Relaxed structures: Pm-3m SmRh(100) on C2/m Zn2V2O7(111)

7 cells of SmRh(100) on 2 of Zn2V2O7(111), with [012] along [11-2]; the film is strained by +2.3% and −4.1% in the plane and +0.7% along its normal. The learned potential PET-MAD placed the film on the substrate, for up to three pairs of terminations. DFT then relaxed up to 6 Å on each side of the interface, with the rest of the substrate held and the rest of the film rigid, and the same atoms of each slab alone.

The interface (84 O, 28 Rh, 28 Sm, 24 V and 24 Zn atoms), relaxed in r2SCAN+rVV10:
188
Lattice="-0.6845 7.7635 0 -10.6411 0 0 0 0 44.8" pbc="T T F"
O -10.054 5.953 6.927
O -4.733 5.953 6.927
O -8.377 1.523 7.482
O -3.056 1.523 7.482
O -6.185 3.289 7.465
O -0.864 3.289 7.465
Zn -10.199 7.745 7.711
Zn -4.879 7.745 7.711
V -10.583 4.717 7.969
V -5.262 4.717 7.969
O -5.934 0.607 8.19
O -0.613 0.607 8.19
V -6.982 1.906 8.321
V -1.662 1.906 8.321
O -9.217 4.205 8.896
O -3.896 4.205 8.896
O -6.273 5.544 8.992
O -0.953 5.544 8.992
Zn -8.111 5.826 9.165
Zn -2.791 5.826 9.165
O -9.2 7.365 9.453
O -3.88 7.365 9.453
O -7.315 2.218 10.019
O -1.995 2.218 10.019
Zn -8.933 3.328 10.766
Zn -3.612 3.328 10.766
O -7.945 5.199 11.017
O -2.625 5.199 11.017
V -9.019 0.02 11.062
V -3.698 0.02 11.062
O -9.88 1.49 11.115
O -4.56 1.49 11.115
O -10.871 6.61 11.495
O -5.55 6.61 11.495
O -10.709 3.882 11.618
O -5.389 3.882 11.618
Zn -6.394 1.879 11.924
Zn -1.074 1.879 11.924
V -6.485 5.142 11.875
V -1.165 5.142 11.875
O -7.741 0.003 12.18
O -2.42 0.003 12.18
O -7.742 3.301 12.554
O -2.422 3.301 12.554
O -6.83 5.578 13.502
O -1.51 5.578 13.502
O -6.147 1.112 13.876
O -0.827 1.112 13.876
Zn -8.181 7.062 14.025
Zn -2.86 7.062 14.025
V -8.223 3.777 14.172
V -2.902 3.777 14.172
O -9.282 5.101 14.291
O -3.962 5.101 14.291
O -9.24 2.429 14.62
O -3.919 2.429 14.62
O -9.882 7.52 14.949
O -4.562 7.52 14.949
V -10.257 1.081 15.068
V -4.937 1.081 15.068
Zn -10.984 5.559 15.215
Zn -5.663 5.559 15.215
O -7.012 3.746 15.365
O -1.691 3.746 15.365
O -7.013 7.043 15.739
O -1.693 7.043 15.739
O -10.738 1.557 16.686
O -5.417 1.557 16.686
O -10.739 4.854 17.06
O -5.419 4.854 17.06
Zn -6.768 3.041 17.209
Zn -1.447 3.041 17.209
V -7.494 7.519 17.357
V -2.174 7.519 17.357
O -7.869 1.08 17.476
O -2.549 1.08 17.476
O -8.511 6.171 17.805
O -3.191 6.171 17.805
O -8.469 3.499 18.134
O -3.148 3.499 18.134
V -9.528 4.823 18.253
V -4.208 4.823 18.253
Zn -9.571 1.538 18.4
Zn -4.25 1.538 18.4
O -6.283 7.488 18.549
O -0.963 7.488 18.549
O -5.6 3.022 18.924
O -0.28 3.022 18.924
O -10.009 5.299 19.871
O -4.689 5.299 19.871
O -3.986 0.804 20.201
O -9.536 0.871 20.302
Zn -6.136 6.664 20.312
O -7.257 4.78 20.371
O -1.745 4.986 20.418
Zn -0.724 6.838 20.376
V -6.336 3.372 20.485
V -0.62 3.704 20.532
O -7.33 2.088 20.778
O -1.779 2.419 21.119
V -2.735 1.007 21.291
Zn -3.385 5.605 21.336
O -7.67 7.262 21.372
O -2.418 7.385 21.424
V -8.363 0.543 21.515
Zn -8.792 5.372 21.519
O -10.085 3.73 21.848
O -10.184 6.793 22.127
O -5.53 3.473 22.163
O -5.168 6.332 22.312
O -3.549 1.241 22.896
O -2.763 4.759 22.993
O -8.422 1.512 23.103
O -7.687 4.901 23.177
Zn -3.85 3.169 23.265
V -6.027 5.115 23.474
Zn -9.243 3.278 23.588
V -9.538 0.005 23.706
Zn -6.595 2.375 23.7
V -5.339 7.44 23.82
Zn -1.99 1.08 24.166
V -1.511 4.697 24.25
O -0.108 1.233 24.293
O -5.778 0.875 24.597
O -5.183 3.834 24.645
O -1.014 6.386 24.682
O -2.244 2.97 24.837
O -10.502 4.078 24.828
O -9.085 7.207 24.866
O -3.87 7.481 24.933
O -6.044 6.16 25.042
O -7.875 2.989 25.154
Sm -7.827 1.137 26.388
Sm -0.373 2.427 26.435
Sm -9.906 5.706 26.42
Sm -3.627 3.492 26.549
Sm -6.771 4.472 26.482
Sm -2.348 6.755 26.552
Sm -4.784 0.024 26.729
Rh -10.096 0.159 28.247
Rh -2.581 1.275 28.287
Rh -5.765 2.321 28.331
Rh -8.971 3.479 28.348
Rh -1.385 4.569 28.298
Rh -4.496 5.62 28.387
Rh -7.678 6.72 28.357
Sm -7.944 1.225 29.98
Sm -0.428 2.351 30
Sm -3.565 3.437 30.041
Sm -6.728 4.536 30.028
Sm -9.862 5.682 30.002
Sm -2.336 6.794 30.025
Sm -4.798 0.109 30.095
Rh -10.123 0.12 31.774
Rh -2.62 1.229 31.774
Rh -5.759 2.338 31.774
Rh -8.897 3.447 31.774
Rh -1.394 4.556 31.774
Rh -4.532 5.665 31.774
Rh -7.67 6.774 31.774
Sm -4.803 0.12 33.519
Sm -7.941 1.229 33.519
Sm -0.438 2.338 33.519
Sm -3.576 3.447 33.519
Sm -6.714 4.556 33.519
Sm -9.852 5.665 33.519
Sm -2.349 6.774 33.519
Rh -10.125 0.118 35.127
Rh -2.622 1.227 35.127
Rh -5.76 2.336 35.127
Rh -8.899 3.445 35.127
Rh -1.396 4.554 35.127
Rh -4.534 5.663 35.127
Rh -7.672 6.772 35.127
Sm -4.806 0.114 36.889
Sm -7.944 1.223 36.889
Sm -0.441 2.332 36.889
Sm -3.579 3.441 36.889
Sm -6.717 4.55 36.889
Sm -9.855 5.659 36.889
Sm -2.352 6.768 36.889
Rh -10.127 0.111 38.136
Rh -2.624 1.221 38.136
Rh -5.762 2.33 38.136
Rh -8.901 3.439 38.136
Rh -1.398 4.548 38.136
Rh -4.536 5.657 38.136
Rh -7.674 6.766 38.136

The strained slab of Pm-3m SmRh(100) alone (28 Rh and 28 Sm atoms), relaxed in r2SCAN+rVV10:
56
Lattice="-0.6845 7.7635 0 -10.6411 0 0 0 0 25.6" pbc="T T F"
Sm -4.797 0.131 6.982
Sm -7.934 1.241 6.982
Sm -0.431 2.35 6.981
Sm -3.571 3.458 6.98
Sm -6.709 4.568 6.981
Sm -9.847 5.678 6.982
Sm -2.344 6.787 6.982
Rh -10.12 0.133 8.513
Rh -2.616 1.242 8.513
Rh -5.754 2.351 8.513
Rh -8.893 3.459 8.513
Rh -1.39 4.568 8.513
Rh -4.528 5.676 8.513
Rh -7.666 6.787 8.514
Sm -4.8 0.134 10.39
Sm -7.938 1.242 10.391
Sm -0.435 2.351 10.39
Sm -3.573 3.461 10.39
Sm -6.712 4.57 10.39
Sm -9.85 5.679 10.39
Sm -2.347 6.788 10.39
Rh -10.121 0.134 12.092
Rh -2.618 1.243 12.092
Rh -5.756 2.352 12.092
Rh -8.894 3.461 12.092
Rh -1.391 4.57 12.092
Rh -4.529 5.679 12.092
Rh -7.667 6.788 12.092
Sm -4.8 0.134 13.838
Sm -7.939 1.243 13.838
Sm -0.435 2.352 13.838
Sm -3.574 3.461 13.838
Sm -6.712 4.57 13.838
Sm -9.85 5.679 13.838
Sm -2.347 6.788 13.838
Rh -10.123 0.132 15.446
Rh -2.62 1.241 15.446
Rh -5.758 2.35 15.446
Rh -8.896 3.459 15.446
Rh -1.393 4.568 15.446
Rh -4.531 5.677 15.446
Rh -7.669 6.786 15.446
Sm -4.803 0.127 17.208
Sm -7.941 1.236 17.208
Sm -0.438 2.345 17.208
Sm -3.576 3.454 17.208
Sm -6.714 4.563 17.208
Sm -9.852 5.673 17.208
Sm -2.349 6.781 17.208
Rh -10.125 0.125 18.454
Rh -2.622 1.234 18.454
Rh -5.76 2.343 18.454
Rh -8.898 3.452 18.454
Rh -1.395 4.561 18.454
Rh -4.533 5.67 18.454
Rh -7.671 6.779 18.454

The interface (84 O, 28 Rh, 28 Sm, 24 V and 24 Zn atoms), relaxed in r2SCAN+rVV10:
188
Lattice="-0.6845 7.7635 0 -10.6411 0 0 0 0 46.08" pbc="T T F"
O -9.884 4.561 7.11
O -4.564 4.561 7.11
O -8.906 1.514 8.423
O -3.586 1.514 8.423
V -10.57 4.43 8.531
V -5.25 4.43 8.531
O -6.562 3.23 8.589
O -1.241 3.23 8.589
O -6.15 5.934 8.82
O -0.83 5.934 8.82
Zn -10.634 7.734 8.873
Zn -5.313 7.734 8.873
O -6.426 0.572 9.011
O -1.106 0.572 9.011
V -7.455 1.845 9.222
V -2.135 1.845 9.222
O -9.272 4.319 9.723
O -3.951 4.319 9.723
Zn -7.867 5.769 9.673
Zn -2.547 5.769 9.673
O -9.209 7.126 10.163
O -3.888 7.126 10.163
O -7.723 2.035 10.946
O -2.403 2.035 10.946
Zn -8.95 3.466 11.538
Zn -3.63 3.466 11.538
O -7.442 5.109 11.494
O -2.122 5.109 11.494
O -10.241 0.819 11.782
O -4.921 0.819 11.782
V -9.68 7.49 11.791
V -4.359 7.49 11.791
O -10.347 5.975 12.33
O -5.026 5.975 12.33
O -10.658 3.434 12.501
O -5.337 3.434 12.501
Zn -6.5 1.677 12.668
Zn -1.18 1.677 12.668
V -6.321 4.858 12.716
V -1 4.858 12.716
O -7.741 0.003 12.921
O -2.42 0.003 12.921
O -7.742 3.301 13.295
O -2.422 3.301 13.295
O -6.83 5.578 14.242
O -1.51 5.578 14.242
O -6.147 1.112 14.616
O -0.827 1.112 14.616
Zn -8.181 7.062 14.766
Zn -2.86 7.062 14.766
V -8.223 3.777 14.913
V -2.902 3.777 14.913
O -9.282 5.101 15.032
O -3.962 5.101 15.032
O -9.24 2.429 15.361
O -3.919 2.429 15.361
O -9.882 7.52 15.69
O -4.562 7.52 15.69
V -10.257 1.081 15.809
V -4.937 1.081 15.809
Zn -10.984 5.559 15.956
Zn -5.663 5.559 15.956
O -7.012 3.746 16.106
O -1.691 3.746 16.106
O -7.013 7.043 16.48
O -1.693 7.043 16.48
O -10.738 1.557 17.427
O -5.417 1.557 17.427
O -10.739 4.854 17.801
O -5.419 4.854 17.801
Zn -6.768 3.041 17.95
Zn -1.447 3.041 17.95
V -7.494 7.519 18.097
V -2.174 7.519 18.097
O -7.869 1.08 18.216
O -2.549 1.08 18.216
O -8.511 6.171 18.545
O -3.191 6.171 18.545
O -8.469 3.499 18.875
O -3.148 3.499 18.875
V -9.528 4.823 18.994
V -4.208 4.823 18.994
Zn -9.571 1.538 19.141
Zn -4.25 1.538 19.141
O -6.283 7.488 19.29
O -0.963 7.488 19.29
O -5.6 3.022 19.664
O -0.28 3.022 19.664
O -10.009 5.299 20.611
O -4.689 5.299 20.611
O -3.977 0.708 20.971
O -9.342 0.753 21.074
O -1.827 4.869 21.127
Zn -6.07 6.752 21.114
Zn -0.698 6.784 21.14
V -6.114 3.575 21.245
V -0.728 3.597 21.25
O -7.162 4.896 21.159
O -1.698 2.16 21.69
O -7.15 2.228 21.818
V -2.68 0.812 22.048
O -7.791 7.241 22.13
O -2.404 7.174 22.121
V -8.119 0.851 22.247
Zn -3.469 5.211 22.238
Zn -8.822 5.371 22.248
O -10.168 3.626 22.494
O -4.868 3.642 22.501
O -4.982 6.466 23.062
O -10.319 6.588 23.205
O -2.324 4.181 23.637
O -3.313 1.194 23.664
O -7.903 4.356 23.736
O -8.826 1.218 23.932
Zn -4.703 2.734 24.142
Zn -9.469 3.067 24.197
O -5.759 1.068 24.292
V -5.267 7.512 24.379
V -10.592 7.32 24.746
V -6.903 4.82 25.056
V -1.745 4.253 25.173
Zn -2.336 1.604 25.33
O -0.627 0.585 25.545
Zn -7.314 1.329 25.452
O -6.412 6.476 25.453
O -5.639 3.695 25.633
O -0.868 5.848 25.593
O -10.647 3.48 25.673
O -4.186 7.65 25.867
O -9.35 7.229 26.004
O -3.131 4.774 26.128
O -8.047 4.654 26.314
Sm -2.44 6.695 27.1
Sm -9.971 5.201 27.271
Sm -0.378 2.023 27.473
Sm -3.658 3.2 27.633
Sm -5.694 7.236 27.655
Sm -6.867 3.537 27.835
Sm -8.18 0.434 28.055
Rh -2.736 0.794 29.294
Rh -1.482 4.015 29.299
Rh -4.785 5.128 29.394
Rh -11.076 7.277 29.377
Rh -5.805 1.614 29.539
Rh -9.063 2.843 29.491
Rh -7.793 6.088 29.512
Sm -2.538 6.211 30.934
Sm -10.038 5.072 31.048
Sm -0.611 1.744 31.065
Sm -3.697 2.887 31.116
Sm -6.87 3.935 31.206
Sm -5.618 7.283 31.159
Sm -8.113 0.6 31.278
Rh -2.782 0.628 32.867
Rh -5.92 1.737 32.867
Rh -9.058 2.846 32.867
Rh -1.555 3.955 32.867
Rh -4.693 5.064 32.867
Rh -7.831 6.173 32.867
Rh -10.969 7.282 32.867
Sm -8.102 0.628 34.612
Sm -0.599 1.737 34.612
Sm -3.737 2.846 34.612
Sm -6.875 3.955 34.612
Sm -10.014 5.064 34.612
Sm -2.51 6.173 34.612
Sm -5.649 7.282 34.612
Rh -2.784 0.626 36.22
Rh -5.922 1.735 36.22
Rh -9.06 2.844 36.22
Rh -1.557 3.953 36.22
Rh -4.695 5.062 36.22
Rh -7.833 6.171 36.22
Rh -10.971 7.28 36.22
Sm -8.105 0.622 37.982
Sm -0.602 1.731 37.982
Sm -3.74 2.84 37.982
Sm -6.878 3.949 37.982
Sm -10.016 5.058 37.982
Sm -2.513 6.167 37.982
Sm -5.651 7.276 37.982
Rh -2.786 0.619 39.229
Rh -5.924 1.729 39.229
Rh -9.062 2.838 39.229
Rh -1.559 3.947 39.229
Rh -4.697 5.056 39.229
Rh -7.835 6.165 39.229
Rh -10.973 7.274 39.229

The slab of C2/m Zn2V2O7(111) alone (84 O, 24 V and 24 Zn atoms), relaxed in r2SCAN+rVV10:
132
Lattice="-0.6845 7.7635 0 -10.6411 0 0 0 0 33.6" pbc="T T F"
O -9.884 4.561 6.959
O -4.564 4.561 6.959
O -8.906 1.514 8.273
O -3.586 1.514 8.273
O -6.562 3.23 8.438
O -1.241 3.23 8.438
V -10.57 4.43 8.38
V -5.25 4.43 8.38
O -6.15 5.934 8.669
O -0.83 5.934 8.669
Zn -10.634 7.734 8.722
Zn -5.313 7.734 8.722
O -6.426 0.572 8.86
O -1.106 0.572 8.86
V -7.455 1.845 9.071
V -2.135 1.845 9.071
Zn -7.867 5.769 9.523
Zn -2.547 5.769 9.523
O -9.272 4.319 9.573
O -3.951 4.319 9.573
O -9.209 7.126 10.013
O -3.888 7.126 10.013
O -7.723 2.035 10.796
O -2.403 2.035 10.796
O -7.442 5.109 11.344
O -2.122 5.109 11.344
Zn -8.95 3.466 11.387
Zn -3.63 3.466 11.387
O -10.241 0.819 11.631
O -4.921 0.819 11.631
V -9.68 7.49 11.64
V -4.359 7.49 11.64
O -10.347 5.975 12.18
O -5.026 5.975 12.18
O -10.658 3.434 12.351
O -5.337 3.434 12.351
Zn -6.5 1.677 12.518
Zn -1.18 1.677 12.518
V -6.321 4.858 12.565
V -1 4.858 12.565
O -7.741 0.003 12.771
O -2.42 0.003 12.771
O -7.742 3.301 13.145
O -2.422 3.301 13.145
O -6.83 5.578 14.092
O -1.51 5.578 14.092
O -6.147 1.112 14.466
O -0.827 1.112 14.466
Zn -8.181 7.062 14.615
Zn -2.86 7.062 14.615
V -8.223 3.777 14.762
V -2.902 3.777 14.762
O -9.282 5.101 14.882
O -3.962 5.101 14.882
O -9.24 2.429 15.211
O -3.919 2.429 15.211
O -9.882 7.52 15.54
O -4.562 7.52 15.54
V -10.257 1.081 15.659
V -4.937 1.081 15.659
Zn -10.984 5.559 15.806
Zn -5.663 5.559 15.806
O -7.012 3.746 15.955
O -1.691 3.746 15.955
O -7.013 7.043 16.329
O -1.693 7.043 16.329
O -10.738 1.557 17.276
O -5.417 1.557 17.276
O -10.739 4.854 17.651
O -5.419 4.854 17.651
Zn -6.768 3.041 17.8
Zn -1.447 3.041 17.8
V -7.494 7.519 17.947
V -2.174 7.519 17.947
O -7.869 1.08 18.066
O -2.549 1.08 18.066
O -8.511 6.171 18.395
O -3.191 6.171 18.395
O -8.469 3.499 18.724
O -3.148 3.499 18.724
V -9.528 4.823 18.843
V -4.208 4.823 18.843
Zn -9.571 1.538 18.99
Zn -4.25 1.538 18.99
O -6.283 7.488 19.14
O -0.963 7.488 19.14
O -5.6 3.022 19.514
O -0.28 3.022 19.514
O -10.009 5.299 20.461
O -4.689 5.299 20.461
O -9.269 0.717 20.826
O -3.948 0.717 20.826
V -6.121 3.692 21.05
V -0.8 3.692 21.05
Zn -5.928 6.875 21.08
Zn -0.608 6.875 21.08
O -7.102 5.114 21.247
O -1.782 5.114 21.247
O -7.384 2.547 21.442
O -2.064 2.547 21.442
V -8.055 1.028 21.986
V -2.734 1.028 21.986
O -7.475 7.717 22.027
O -2.155 7.717 22.027
O -10.287 3.453 22.248
O -4.966 3.453 22.248
Zn -8.805 5.101 22.214
Zn -3.484 5.101 22.214
O -10.027 6.518 22.834
O -4.707 6.518 22.834
O -8.551 1.412 23.603
O -3.23 1.412 23.603
O -8.46 4.252 24.03
O -3.139 4.252 24.03
Zn -9.862 2.799 24.075
Zn -4.542 2.799 24.075
V -10.271 6.696 24.563
V -4.95 6.696 24.563
O -10.623 0.193 24.805
O -5.303 0.193 24.805
Zn -7.098 0.811 24.887
Zn -1.777 0.811 24.887
O -6.271 2.609 24.894
O -0.95 2.61 24.894
V -7.164 4.112 25.221
V -1.843 4.112 25.221
O -5.832 5.295 25.185
O -0.512 5.295 25.184
O -8.81 7.023 25.344
O -3.489 7.023 25.345
O -7.854 3.932 26.633
O -2.533 3.932 26.633
